Relaxed point defects in Y3Cu3Sb4 (I-43d)

Each is one defect in a periodic cell, named by the atoms that it adds and removes. Nearby atoms may have rearranged, and its site needn't be the most stable one. Unless it was free, the lattice is the bulk crystal's, which may come from another functional.

One Sb vacancy (Cu18Sb23Y18, charge +3), relaxed in r2SCAN:
59
Lattice="0 0 -9.5691 0 9.5691 0 14.3536 4.7845 -4.7845" pbc="T T T"
Sb 13.642 8.71 -13.591
Y 14.339 11.893 -13.078
Sb 11.201 12.687 -12.706
Y 8.34 4.79 -11.968
Cu 13.051 4.738 -11.851
Y 10.703 9.572 -11.937
Sb 11.223 6.449 -11.233
Sb 7.902 7.943 -11.197
Y 4.842 7.123 -10.819
Cu 9.556 11.973 -10.751
Y 14.31 7.199 -10.625
Sb 5.541 4.029 -10.336
Sb 3.88 10.336 -10.287
Sb 13.604 10.315 -10.319
Y 2.428 3.751 -9.612
Cu 7.198 5.977 -9.556
Cu 2.516 8.269 -9.624
Cu 11.935 8.392 -9.559
Y 7.147 10.74 -9.569
Y 11.925 13.116 -9.503
Sb 8.828 4.05 -8.818
Sb 10.307 10.336 -8.799
Cu 4.783 2.394 -8.411
Y 9.555 7.191 -8.326
Sb 3.114 6.431 -7.911
Sb 12.715 6.418 -7.919
Sb 6.433 7.907 -7.917
Cu 1.177 4.751 -7.174
Y 5.981 4.758 -7.181
Cu 10.781 4.784 -7.155
Y 3.753 9.531 -7.188
Cu 8.371 9.564 -7.161
Y 13.144 9.631 -7.21
Sb 3.087 3.087 -6.502
Sb 6.453 11.221 -6.451
Sb 12.789 12.761 -6.353
Cu 14.331 7.293 -6.07
Cu 4.803 7.149 -5.98
Y 9.582 11.952 -5.962
Sb 0.766 8.877 -5.693
Sb 8.825 5.539 -5.531
Sb 10.313 8.819 -5.512
Cu 2.419 1.182 -4.853
Cu 7.206 3.58 -4.797
Y 2.402 5.949 -4.808
Y 11.899 6.037 -4.793
Y 7.157 8.398 -4.772
Cu 12.005 10.732 -4.766
Sb 5.537 5.521 -4.061
Sb 4.011 8.81 -4.068
Y 4.778 2.399 -3.661
Cu 0.018 7.204 -3.63
Cu 9.55 7.185 -3.569
Sb 1.673 3.108 -3.153
Sb 7.896 11.223 -3.121
Y 1.279 9.565 -2.49
Cu 3.605 4.771 -2.436
Cu 5.908 9.579 -2.396
Sb 1.641 6.439 -1.679

One Sb vacancy (Cu18Sb23Y18, charge -3), relaxed in r2SCAN:
59
Lattice="0 0 -9.5691 0 9.5691 0 14.3536 4.7845 -4.7845" pbc="T T T"
Sb 13.629 8.781 -13.617
Sb 11.202 12.718 -12.665
Y 8.446 4.798 -11.985
Y 10.774 9.566 -11.979
Cu 13.102 4.821 -11.895
Sb 11.172 6.438 -11.161
Sb 7.93 7.932 -11.232
Y 4.805 7.138 -10.846
Cu 9.546 11.958 -10.758
Y 14.27 7.141 -10.749
Sb 5.538 3.993 -10.339
Sb 3.962 10.275 -10.305
Sb 13.599 10.339 -10.33
Y 2.313 3.588 -9.66
Cu 7.177 5.967 -9.581
Cu 2.455 8.296 -9.561
Cu 11.941 8.42 -9.571
Y 7.125 10.768 -9.584
Y 11.959 13.134 -9.515
Sb 8.804 4.041 -8.804
Sb 10.281 10.344 -8.819
Cu 4.744 2.345 -8.392
Y 9.566 7.182 -8.387
Y 0.051 7.385 -8.352
Sb 3.185 6.357 -7.95
Sb 12.705 6.469 -7.945
Sb 6.414 7.91 -7.929
Cu 1.163 4.809 -7.217
Y 5.927 4.751 -7.196
Cu 10.798 4.819 -7.158
Y 3.516 9.468 -7.224
Cu 8.361 9.569 -7.17
Y 13.141 9.613 -7.183
Sb 3.044 3.049 -6.499
Sb 6.417 11.205 -6.436
Sb 12.751 12.754 -6.37
Cu 4.797 7.165 -5.981
Y 9.582 11.976 -5.967
Sb 10.349 8.844 -5.552
Sb 0.719 8.855 -5.575
Sb 8.854 5.551 -5.548
Cu 2.366 1.158 -4.765
Cu 7.203 3.595 -4.802
Y 2.37 5.97 -4.812
Y 7.192 8.358 -4.791
Cu 12.018 10.803 -4.751
Y 12.169 5.977 -4.725
Sb 5.536 5.508 -4.064
Sb 4.014 8.794 -4.045
Y 4.763 2.353 -3.625
Cu 0.034 7.207 -3.558
Cu 9.64 7.175 -3.625
Sb 1.626 3.167 -3.196
Sb 7.92 11.21 -3.161
Cu 3.606 4.741 -2.436
Cu 5.97 9.575 -2.4
Y 1.191 9.599 -2.2
Sb 1.7 6.405 -1.646
Cu 0.023 2.429 -1.242

One Sb vacancy (Cu18Sb23Y18, charge +1, atomic moments summing to 1 μB), relaxed in r2SCAN:
59
Lattice="0 0 -9.5691 0 9.5691 0 14.3536 4.7845 -4.7845" pbc="T T T"
Sb 13.638 8.733 -13.605
Sb 11.2 12.702 -12.709
Y 8.357 4.791 -11.976
Y 10.734 9.582 -11.954
Cu 13.069 4.748 -11.859
Sb 11.213 6.445 -11.22
Sb 7.924 7.947 -11.201
Y 4.824 7.134 -10.828
Cu 9.552 11.972 -10.756
Y 14.308 7.184 -10.655
Sb 5.535 4.022 -10.334
Sb 3.919 10.307 -10.292
Sb 13.603 10.326 -10.328
Y 2.383 3.686 -9.632
Cu 7.194 5.982 -9.567
Cu 2.487 8.282 -9.596
Cu 11.939 8.399 -9.571
Y 7.139 10.744 -9.571
Y 11.939 13.108 -9.5
Sb 8.822 4.054 -8.823
Sb 10.297 10.335 -8.811
Cu 4.77 2.379 -8.407
Y 0.013 7.164 -8.321
Y 9.563 7.193 -8.332
Sb 3.137 6.404 -7.926
Sb 12.708 6.447 -7.925
Sb 6.425 7.913 -7.923
Cu 1.178 4.762 -7.183
Y 5.976 4.756 -7.194
Cu 10.785 4.795 -7.165
Y 3.673 9.52 -7.193
Cu 8.367 9.567 -7.162
Y 13.149 9.62 -7.203
Sb 3.078 3.07 -6.497
Sb 6.436 11.21 -6.446
Sb 12.773 12.755 -6.359
Cu 14.347 7.262 -6.05
Cu 4.802 7.153 -5.987
Y 9.585 11.963 -5.973
Sb 0.751 8.863 -5.638
Sb 8.842 5.542 -5.529
Sb 10.32 8.831 -5.522
Cu 2.396 1.173 -4.806
Cu 7.204 3.584 -4.804
Y 2.387 5.978 -4.804
Y 11.991 6.01 -4.782
Y 7.168 8.38 -4.776
Cu 12.005 10.749 -4.767
Sb 5.533 5.518 -4.067
Sb 4.018 8.807 -4.059
Y 4.775 2.387 -3.648
Cu 0.023 7.207 -3.603
Cu 9.589 7.182 -3.582
Sb 1.645 3.142 -3.171
Sb 7.906 11.216 -3.14
Cu 3.603 4.763 -2.438
Y 1.221 9.587 -2.382
Cu 5.934 9.578 -2.395
Sb 1.655 6.427 -1.666

One Sb vacancy (Cu18Sb23Y18, charge -1), relaxed in r2SCAN:
59
Lattice="0 0 -9.5691 0 9.5691 0 14.3536 4.7845 -4.7845" pbc="T T T"
Sb 13.632 8.743 -13.623
Sb 11.208 12.72 -12.697
Y 8.388 4.794 -11.982
Y 10.768 9.591 -11.971
Cu 13.109 4.765 -11.883
Sb 11.213 6.441 -11.214
Sb 7.935 7.944 -11.206
Y 4.806 7.138 -10.829
Cu 9.549 11.968 -10.756
Y 14.31 7.166 -10.706
Sb 5.533 4.011 -10.34
Sb 3.939 10.291 -10.298
Sb 13.6 10.333 -10.333
Y 2.338 3.62 -9.645
Cu 7.189 5.979 -9.576
Cu 2.455 8.306 -9.574
Cu 11.946 8.402 -9.586
Y 7.13 10.743 -9.572
Y 11.957 13.106 -9.503
Sb 8.816 4.05 -8.822
Sb 10.293 10.336 -8.819
Cu 4.759 2.368 -8.403
Y 0.029 7.217 -8.335
Y 9.572 7.191 -8.341
Sb 3.153 6.395 -7.939
Sb 12.711 6.459 -7.932
Sb 6.421 7.911 -7.926
Cu 1.175 4.776 -7.195
Y 5.966 4.754 -7.201
Cu 10.791 4.803 -7.173
Y 3.582 9.513 -7.204
Cu 8.363 9.57 -7.163
Y 13.142 9.617 -7.19
Sb 3.066 3.066 -6.497
Sb 6.422 11.206 -6.444
Sb 12.759 12.75 -6.36
Cu 4.799 7.161 -5.993
Y 9.583 11.977 -5.98
Sb 0.739 8.848 -5.598
Sb 8.852 5.55 -5.531
Sb 10.328 8.842 -5.534
Cu 2.375 1.169 -4.775
Cu 7.2 3.59 -4.807
Y 2.373 6.014 -4.799
Y 12.085 5.983 -4.768
Y 7.18 8.367 -4.782
Cu 12.002 10.774 -4.764
Sb 5.531 5.52 -4.066
Sb 4.022 8.805 -4.053
Y 4.768 2.376 -3.631
Cu 0.027 7.204 -3.568
Cu 9.618 7.182 -3.597
Sb 1.623 3.154 -3.177
Sb 7.908 11.218 -3.148
Cu 3.596 4.755 -2.438
Cu 5.95 9.574 -2.394
Y 1.191 9.591 -2.298
Sb 1.67 6.42 -1.644
Cu 0.007 2.439 -1.246

One Sb vacancy (Cu18Sb23Y18, charge -2, atomic moments summing to 0.6 μB), relaxed in r2SCAN:
59
Lattice="0 0 -9.5691 0 9.5691 0 14.3536 4.7845 -4.7845" pbc="T T T"
Sb 13.633 8.766 -13.623
Sb 11.202 12.72 -12.681
Y 8.415 4.797 -11.984
Y 10.768 9.58 -11.973
Cu 13.101 4.793 -11.885
Sb 11.187 6.44 -11.185
Sb 7.932 7.94 -11.219
Y 4.804 7.137 -10.839
Cu 9.547 11.966 -10.755
Y 14.289 7.156 -10.727
Sb 5.535 4.003 -10.338
Sb 3.952 10.281 -10.3
Sb 13.601 10.335 -10.332
Y 2.329 3.602 -9.654
Cu 7.184 5.975 -9.578
Cu 2.456 8.297 -9.567
Cu 11.943 8.412 -9.577
Y 7.127 10.752 -9.579
Y 11.959 13.121 -9.51
Sb 8.81 4.047 -8.81
Sb 10.286 10.341 -8.819
Cu 4.754 2.356 -8.398
Y 9.571 7.187 -8.365
Y 0.042 7.299 -8.343
Sb 3.174 6.372 -7.947
Sb 12.708 6.467 -7.936
Sb 6.417 7.912 -7.927
Cu 1.17 4.793 -7.208
Y 5.947 4.751 -7.2
Cu 10.796 4.812 -7.165
Y 3.548 9.488 -7.214
Cu 8.362 9.57 -7.166
Y 13.139 9.616 -7.186
Sb 3.056 3.056 -6.499
Sb 6.419 11.205 -6.439
Sb 12.755 12.753 -6.363
Cu 4.798 7.16 -5.987
Y 9.583 11.977 -5.974
Sb 0.73 8.855 -5.585
Sb 8.856 5.551 -5.538
Sb 10.338 8.843 -5.543
Cu 2.37 1.164 -4.77
Cu 7.202 3.592 -4.805
Y 2.37 5.988 -4.807
Y 7.185 8.364 -4.787
Cu 12.009 10.789 -4.756
Y 12.132 5.98 -4.743
Sb 5.535 5.513 -4.065
Sb 4.015 8.798 -4.052
Y 4.765 2.364 -3.633
Cu 0.031 7.207 -3.564
Cu 9.628 7.181 -3.611
Sb 1.623 3.162 -3.187
Sb 7.914 11.215 -3.154
Cu 3.602 4.746 -2.439
Cu 5.956 9.574 -2.399
Y 1.191 9.595 -2.247
Sb 1.685 6.409 -1.646
Cu 0.018 2.434 -1.242

One interstitial Sb atom (Cu18Sb25Y18, charge +1), loosely relaxed in r2SCAN:
61
Lattice="0 0 -9.5691 0 9.5691 0 14.3536 4.7845 -4.7845" pbc="T T T"
Sb 12.773 7.909 -12.781
Sb 11.257 12.613 -12.705
Y 8.3 4.752 -12.016
Y 10.445 9.599 -11.971
Cu 13.167 4.853 -11.861
Sb 7.922 7.872 -11.217
Sb 11.06 6.216 -11.063
Cu 9.545 12.016 -10.785
Y 4.868 7.121 -10.706
Sb 13.668 10.283 -10.379
Sb 5.608 3.982 -10.331
Sb 4.096 10.214 -10.316
Cu 11.896 8.325 -9.738
Y 2.64 3.288 -9.572
Cu 2.442 8.329 -9.574
Y 7.197 10.694 -9.581
Y 12.014 13.007 -9.581
Cu 7.234 5.95 -9.547
Sb 10.245 10.302 -8.864
Sb 0.805 0.739 -8.815
Sb 8.808 4.007 -8.843
Cu 4.917 2.293 -8.349
Y 9.578 7.163 -8.297
Y 0.086 7.375 -8.104
Sb 3.213 6.388 -7.922
Sb 12.71 6.412 -7.901
Sb 6.445 7.88 -7.916
Y 12.885 9.56 -7.453
Cu 1.239 4.741 -7.269
Cu 10.769 4.716 -7.305
Y 5.988 4.725 -7.179
Y 3.642 9.511 -7.164
Cu 8.383 9.539 -7.16
Sb 12.696 12.639 -6.501
Sb 3.169 3.065 -6.436
Sb 6.468 11.136 -6.407
Cu 4.835 7.127 -5.965
Cu 14.348 7.21 -5.965
Y 9.608 11.913 -5.981
Y 0.11 2.314 -5.67
Sb 8.833 5.468 -5.566
Sb 10.328 8.774 -5.56
Sb 0.798 8.78 -5.442
Y 11.948 5.602 -4.871
Cu 7.209 3.532 -4.838
Y 2.448 5.817 -4.849
Y 7.233 8.301 -4.793
Cu 12.032 10.697 -4.789
Cu 2.518 1.102 -4.734
Sb 5.563 5.462 -4.046
Sb 4.07 8.719 -4.02
Y 4.829 2.336 -3.613
Cu 0.076 7.089 -3.578
Cu 9.636 7.077 -3.612
Sb 7.894 11.192 -3.17
Sb 1.736 3.059 -3.117
Cu 3.644 4.725 -2.38
Cu 6.002 9.505 -2.418
Y 1.131 9.58 -2.353
Sb 1.81 6.476 -1.758
Sb 0.077 4.84 -0.111

One interstitial Sb atom (Cu18Sb25Y18, charge +3), loosely relaxed in r2SCAN:
61
Lattice="0 0 -9.5691 0 9.5691 0 14.3536 4.7845 -4.7845" pbc="T T T"
Sb 13.575 8.843 -13.571
Y 14.289 11.952 -13.159
Sb 11.151 12.702 -12.726
Y 8.347 4.791 -11.987
Cu 13.035 4.71 -11.911
Y 10.718 9.548 -11.945
Sb 11.188 6.41 -11.217
Sb 7.923 7.888 -11.217
Y 4.838 6.916 -11.053
Y 14.284 7.154 -10.824
Cu 9.604 11.999 -10.777
Sb 5.481 3.94 -10.327
Sb 13.514 10.303 -10.294
Cu 7.138 5.953 -9.564
Cu 11.954 8.336 -9.57
Sb 4.796 9.481 -9.559
Cu 2.404 8.418 -9.547
Y 7.347 10.986 -9.531
Y 11.898 13.102 -9.526
Y 2.342 4.168 -9.422
Sb 8.799 4.086 -8.835
Sb 10.302 10.297 -8.792
Sb 0.674 0.69 -8.706
Cu 4.712 2.323 -8.362
Y 9.568 7.18 -8.411
Cu 14.247 11.837 -8.346
Sb 12.661 6.418 -7.9
Sb 3.083 6.529 -7.777
Sb 6.472 7.811 -7.818
Y 5.85 4.707 -7.18
Cu 10.708 4.8 -7.163
Cu 8.339 9.548 -7.153
Y 13.008 9.549 -7.129
Cu 1.115 4.856 -7.034
Y 3.337 9.606 -6.905
Sb 3.051 3.155 -6.4
Sb 6.421 11.215 -6.413
Sb 12.608 12.67 -6.391
Y 9.523 11.956 -5.969
Cu 4.773 7.235 -5.922
Sb 8.773 5.548 -5.547
Sb 0.618 8.764 -5.537
Sb 10.274 8.817 -5.518
Cu 7.192 3.595 -4.801
Y 11.923 6.005 -4.782
Y 2.351 6.072 -4.751
Cu 2.242 1.204 -4.656
Y 7.169 8.44 -4.712
Cu 11.906 10.749 -4.737
Sb 5.489 5.481 -4.093
Sb 3.992 8.849 -3.922
Y 4.8 2.374 -3.78
Cu 9.552 7.154 -3.589
Sb 1.44 3.244 -3.252
Sb 7.884 11.222 -3.109
Cu 3.513 4.636 -2.463
Y 0.822 9.432 -2.482
Cu 5.988 9.556 -2.326
Sb 1.631 6.512 -1.64
Sb 2.738 1.646 -1.155
Cu 0.046 2.426 -1.135

One interstitial Sb atom (Cu18Sb25Y18, charge -1), loosely relaxed in r2SCAN:
61
Lattice="0 0 -9.5691 0 9.5691 0 14.3536 4.7845 -4.7845" pbc="T T T"
Sb 13.566 8.824 -13.601
Y 14.304 11.962 -13.193
Sb 11.185 12.734 -12.665
Y 8.4 4.903 -12.001
Cu 13.155 4.756 -11.903
Y 10.975 9.642 -11.705
Sb 11.233 6.459 -11.281
Sb 7.815 7.936 -11.217
Cu 9.524 11.998 -10.767
Y 4.737 7.197 -10.713
Sb 5.463 4.062 -10.299
Sb 3.98 10.338 -10.306
Sb 13.655 10.358 -10.293
Cu 7.078 5.979 -9.585
Y 11.948 13.132 -9.566
Y 2.353 3.613 -9.549
Cu 2.377 8.385 -9.54
Cu 12.062 8.374 -9.461
Y 7.131 10.699 -9.489
Sb 8.75 4.081 -8.898
Sb 0.763 0.734 -8.758
Sb 10.274 10.366 -8.778
Y 9.529 7.178 -8.706
Cu 4.747 2.408 -8.377
Sb 12.873 6.314 -8.037
Sb 3.097 6.438 -7.934
Sb 6.381 7.922 -7.898
Cu 10.756 4.923 -7.303
Cu 1.159 4.811 -7.191
Y 5.894 4.8 -7.174
Y 3.549 9.598 -7.173
Y 13.39 9.586 -7.181
Cu 8.353 9.546 -7.115
Sb 3.099 3.186 -6.424
Sb 6.356 11.259 -6.428
Sb 12.663 12.678 -6.441
Sb 10.976 8.116 -6.281
Y 9.509 12.235 -6.232
Y 0.005 2.401 -5.991
Cu 4.683 7.173 -5.989
Sb 8.774 5.608 -5.56
Sb 0.76 8.823 -5.534
Cu 2.372 1.229 -4.793
Cu 7.154 3.625 -4.794
Y 12.046 5.759 -4.787
Y 2.365 6.01 -4.782
Cu 11.902 10.757 -4.783
Y 6.933 8.174 -4.734
Sb 9.433 9.722 -4.671
Sb 5.455 5.522 -4.023
Sb 3.954 8.855 -4.012
Cu 9.67 7.28 -3.671
Y 4.724 2.429 -3.62
Cu 0.021 7.25 -3.575
Sb 1.642 3.146 -3.124
Sb 7.689 11.431 -2.933
Cu 3.554 4.804 -2.375
Y 1.199 9.588 -2.364
Cu 5.911 9.59 -2.374
Sb 1.642 6.468 -1.63
Cu 0.034 2.348 -1.154

One interstitial Sb atom (Cu18Sb25Y18, charge +2, atomic moments summing to 0.7 μB), loosely relaxed in r2SCAN:
61
Lattice="0 0 -9.5691 0 9.5691 0 14.3536 4.7845 -4.7845" pbc="T T T"
Sb 12.635 7.862 -12.978
Sb 11.258 12.597 -12.696
Y 8.318 4.753 -12.007
Cu 13.156 4.859 -11.857
Y 10.455 9.614 -11.921
Sb 7.934 7.871 -11.213
Sb 11.089 6.245 -11.053
Cu 9.54 12.01 -10.773
Y 4.866 7.118 -10.713
Sb 13.665 10.253 -10.397
Sb 5.605 3.988 -10.328
Sb 4.109 10.217 -10.31
Cu 11.889 8.325 -9.689
Y 2.647 3.27 -9.593
Cu 2.446 8.341 -9.564
Y 7.197 10.701 -9.58
Y 12.009 12.994 -9.589
Cu 7.234 5.953 -9.542
Sb 0.789 0.756 -8.806
Sb 8.795 4 -8.84
Sb 10.254 10.301 -8.835
Cu 4.919 2.301 -8.34
Y 9.57 7.158 -8.283
Y 0.106 7.385 -8.077
Sb 3.228 6.405 -7.919
Sb 12.709 6.393 -7.918
Sb 6.448 7.881 -7.906
Y 12.948 9.528 -7.439
Cu 10.767 4.694 -7.331
Cu 1.265 4.751 -7.262
Y 5.987 4.731 -7.172
Y 3.655 9.517 -7.156
Cu 8.362 9.548 -7.164
Sb 12.712 12.609 -6.526
Sb 3.161 3.07 -6.443
Sb 6.466 11.144 -6.392
Cu 4.841 7.138 -5.952
Y 9.593 11.916 -5.981
Cu 14.332 7.223 -5.949
Y 0.082 2.327 -5.731
Sb 8.854 5.464 -5.559
Sb 10.329 8.801 -5.575
Sb 0.793 8.804 -5.441
Y 11.961 5.469 -4.909
Cu 7.209 3.544 -4.826
Y 2.457 5.826 -4.85
Y 7.243 8.302 -4.779
Cu 12.043 10.692 -4.785
Cu 2.489 1.123 -4.738
Sb 5.566 5.47 -4.035
Sb 4.055 8.736 -4.017
Y 4.824 2.341 -3.606
Cu 0.076 7.08 -3.602
Cu 9.702 7.091 -3.619
Sb 7.898 11.192 -3.164
Sb 1.701 3.073 -3.128
Cu 3.632 4.724 -2.382
Cu 6.003 9.505 -2.417
Y 1.123 9.589 -2.355
Sb 1.802 6.486 -1.755
Sb 0.094 4.853 -0.045

One interstitial Y atom (Cu18Sb24Y19, charge +3, atomic moments summing to 1.4 μB), loosely relaxed in r2SCAN:
61
Lattice="0 0 -9.5691 0 9.5691 0 14.3536 4.7845 -4.7845" pbc="T T T"
Sb 13.642 8.813 -13.681
Y 14.344 11.937 -13.218
Sb 11.119 12.632 -12.759
Cu 13.137 4.725 -11.999
Y 8.7 5.024 -12.004
Y 11.215 9.528 -11.864
Sb 7.005 2.553 -11.785
Sb 7.942 8.059 -11.327
Sb 11.3 6.444 -11.234
Y 4.753 7.241 -10.933
Cu 9.521 11.905 -10.788
Sb 4.048 10.284 -10.333
Sb 13.705 10.288 -10.319
Sb 5.352 4.206 -10.153
Y 2.339 3.459 -9.613
Cu 7.178 6.022 -9.643
Cu 2.407 8.33 -9.644
Y 11.975 13.11 -9.609
Cu 12.056 8.339 -9.507
Y 7.2 10.414 -9.338
Sb 0.738 0.688 -8.862
Sb 8.851 4.132 -8.922
Sb 10.331 10.275 -8.87
Cu 4.835 2.33 -8.361
Y 9.597 7.2 -8.39
Sb 3.142 6.356 -8.047
Sb 12.775 6.415 -7.965
Sb 6.398 7.824 -7.932
Cu 1.22 4.757 -7.257
Cu 10.836 4.891 -7.291
Y 3.517 9.512 -7.257
Y 13.223 9.573 -7.198
Y 6.124 4.733 -7.13
Cu 8.376 9.453 -6.975
Sb 3.115 3.089 -6.525
Sb 12.75 12.725 -6.489
Y 9.678 12.111 -6.436
Sb 6.55 11.19 -6.308
Cu 4.67 7.087 -6.08
Y 0.011 2.356 -6.046
Sb 8.927 5.534 -5.562
Sb 0.73 8.746 -5.606
Sb 10.43 8.804 -5.599
Cu 2.301 1.129 -4.873
Y 7.014 7.874 -4.852
Cu 11.924 10.805 -4.858
Y 2.37 5.939 -4.839
Y 12.001 5.935 -4.818
Cu 7.285 3.592 -4.7
Sb 5.447 5.451 -4.097
Sb 4 8.805 -4.122
Y 4.56 2.377 -3.934
Y 8.595 10.54 -3.867
Cu 0.038 7.166 -3.628
Cu 9.677 7.371 -3.62
Sb 1.603 3.112 -3.183
Cu 5.965 9.653 -2.504
Cu 3.563 4.723 -2.432
Y 1.175 9.522 -2.442
Sb 1.658 6.385 -1.708
Cu 0.01 2.348 -1.228

One interstitial Y atom (Cu18Sb24Y19, charge +1, atomic moments summing to 1.4 μB), loosely relaxed in r2SCAN:
61
Lattice="0 0 -9.5691 0 9.5691 0 14.3536 4.7845 -4.7845" pbc="T T T"
Sb 13.643 8.81 -13.671
Y 14.339 11.942 -13.205
Sb 11.109 12.646 -12.76
Cu 13.142 4.729 -12.001
Y 8.678 5.033 -12.015
Sb 7.009 2.592 -11.764
Y 11.203 9.532 -11.847
Sb 7.947 8.053 -11.322
Sb 11.292 6.438 -11.231
Y 4.77 7.256 -10.965
Cu 9.54 11.878 -10.798
Sb 4.028 10.28 -10.337
Sb 13.702 10.284 -10.313
Sb 5.325 4.225 -10.144
Cu 7.171 6.024 -9.653
Y 2.349 3.441 -9.6
Cu 2.405 8.318 -9.639
Y 11.976 13.107 -9.616
Cu 12.058 8.331 -9.501
Y 7.209 10.433 -9.345
Sb 0.748 0.688 -8.856
Sb 8.851 4.129 -8.934
Sb 10.367 10.285 -8.863
Cu 4.852 2.33 -8.362
Y 9.582 7.208 -8.394
Sb 3.14 6.346 -8.052
Sb 12.788 6.415 -7.968
Sb 6.383 7.832 -7.95
Cu 1.217 4.755 -7.251
Cu 10.841 4.895 -7.297
Y 3.536 9.514 -7.252
Y 13.22 9.565 -7.181
Y 6.132 4.731 -7.145
Cu 8.378 9.477 -6.997
Sb 3.109 3.079 -6.517
Sb 12.749 12.726 -6.481
Y 9.662 12.109 -6.438
Sb 6.534 11.179 -6.299
Cu 4.667 7.062 -6.098
Y 0.009 2.355 -6.041
Sb 8.919 5.548 -5.591
Sb 0.725 8.749 -5.603
Sb 10.424 8.817 -5.602
Cu 2.297 1.122 -4.865
Y 2.381 5.932 -4.842
Y 11.986 5.937 -4.811
Y 7.003 7.938 -4.844
Cu 11.925 10.808 -4.849
Cu 7.302 3.586 -4.724
Sb 5.449 5.441 -4.105
Sb 3.991 8.764 -4.132
Y 4.581 2.344 -3.937
Y 8.593 10.546 -3.834
Cu 0.033 7.16 -3.627
Cu 9.678 7.378 -3.618
Sb 1.609 3.104 -3.176
Cu 5.975 9.674 -2.496
Cu 3.567 4.715 -2.44
Y 1.182 9.509 -2.442
Sb 1.655 6.378 -1.704
Cu 0.014 2.336 -1.22

One interstitial Y atom (Cu18Sb24Y19, charge +4, atomic moments summing to 0.7 μB), loosely relaxed in r2SCAN:
61
Lattice="0 0 -9.5691 0 9.5691 0 14.3536 4.7845 -4.7845" pbc="T T T"
Sb 13.645 8.815 -13.689
Y 14.352 11.929 -13.227
Sb 11.091 12.603 -12.765
Cu 13.124 4.72 -12.008
Y 8.736 5.02 -11.988
Y 11.231 9.523 -11.87
Sb 6.988 2.568 -11.785
Sb 7.934 8.059 -11.339
Sb 11.307 6.446 -11.235
Y 4.748 7.24 -10.925
Cu 9.508 11.899 -10.783
Sb 4.061 10.295 -10.325
Sb 13.71 10.286 -10.323
Sb 5.346 4.218 -10.139
Y 2.336 3.457 -9.617
Cu 7.179 6.034 -9.632
Cu 2.408 8.339 -9.645
Y 11.975 13.109 -9.607
Cu 12.063 8.337 -9.511
Y 7.201 10.409 -9.342
Sb 0.724 0.678 -8.872
Sb 8.849 4.141 -8.926
Sb 10.326 10.274 -8.871
Y 9.605 7.213 -8.383
Cu 4.835 2.336 -8.347
Sb 3.15 6.359 -8.049
Sb 12.767 6.413 -7.966
Sb 6.405 7.833 -7.92
Cu 1.224 4.756 -7.264
Cu 10.831 4.887 -7.285
Y 3.514 9.51 -7.253
Y 13.223 9.573 -7.212
Y 6.127 4.75 -7.114
Cu 8.371 9.459 -6.966
Sb 3.11 3.088 -6.526
Y 9.716 12.103 -6.465
Sb 12.754 12.733 -6.494
Sb 6.551 11.186 -6.3
Y 0.016 2.354 -6.06
Cu 4.667 7.093 -6.074
Sb 0.723 8.738 -5.616
Sb 10.423 8.807 -5.601
Sb 8.926 5.514 -5.54
Cu 2.296 1.121 -4.878
Cu 11.924 10.804 -4.877
Y 2.368 5.935 -4.838
Y 12.012 5.963 -4.826
Y 7.015 7.855 -4.845
Cu 7.286 3.582 -4.677
Sb 5.444 5.448 -4.096
Sb 3.999 8.803 -4.121
Y 4.547 2.371 -3.936
Y 8.588 10.531 -3.848
Cu 0.039 7.164 -3.631
Cu 9.68 7.375 -3.623
Sb 1.604 3.106 -3.186
Cu 5.957 9.656 -2.508
Cu 3.56 4.723 -2.425
Y 1.176 9.524 -2.446
Sb 1.657 6.395 -1.707
Cu 0.012 2.352 -1.239

One interstitial Y atom (Cu18Sb24Y19, charge +2, atomic moments summing to 2.1 μB), loosely relaxed in r2SCAN:
61
Lattice="0 0 -9.5691 0 9.5691 0 14.3536 4.7845 -4.7845" pbc="T T T"
Sb 13.643 8.813 -13.679
Y 14.344 11.936 -13.214
Sb 11.128 12.64 -12.755
Cu 13.137 4.726 -11.999
Y 8.693 5.026 -12.017
Y 11.215 9.527 -11.857
Sb 7.01 2.573 -11.768
Sb 7.932 8.049 -11.329
Sb 11.301 6.444 -11.234
Y 4.758 7.253 -10.965
Cu 9.531 11.915 -10.784
Sb 4.04 10.284 -10.329
Sb 13.709 10.286 -10.317
Sb 5.346 4.217 -10.155
Y 2.345 3.447 -9.609
Cu 7.181 6.027 -9.647
Cu 2.408 8.325 -9.636
Y 11.976 13.111 -9.607
Cu 12.06 8.337 -9.504
Y 7.195 10.406 -9.341
Sb 0.739 0.684 -8.858
Sb 8.855 4.142 -8.926
Sb 10.337 10.281 -8.872
Cu 4.842 2.337 -8.361
Y 9.592 7.208 -8.395
Sb 3.144 6.344 -8.056
Sb 12.777 6.417 -7.963
Sb 6.401 7.825 -7.937
Cu 1.22 4.752 -7.256
Cu 10.835 4.894 -7.288
Y 3.54 9.511 -7.246
Y 13.22 9.571 -7.191
Y 6.131 4.734 -7.131
Cu 8.379 9.468 -6.988
Sb 3.107 3.081 -6.518
Sb 12.744 12.724 -6.488
Y 9.659 12.109 -6.443
Sb 6.53 11.181 -6.318
Cu 4.666 7.067 -6.094
Y 0.011 2.352 -6.043
Sb 8.922 5.539 -5.571
Sb 0.725 8.747 -5.606
Sb 10.428 8.811 -5.602
Cu 2.297 1.12 -4.869
Cu 11.92 10.808 -4.856
Y 2.38 5.934 -4.841
Y 11.995 5.948 -4.816
Y 7.005 7.932 -4.841
Cu 7.283 3.586 -4.712
Sb 5.443 5.445 -4.103
Sb 3.99 8.769 -4.132
Y 4.573 2.346 -3.931
Y 8.599 10.544 -3.837
Cu 0.038 7.162 -3.628
Cu 9.679 7.375 -3.618
Sb 1.607 3.105 -3.18
Cu 5.967 9.668 -2.504
Cu 3.565 4.716 -2.434
Y 1.183 9.514 -2.441
Sb 1.656 6.381 -1.705
Cu 0.014 2.342 -1.225
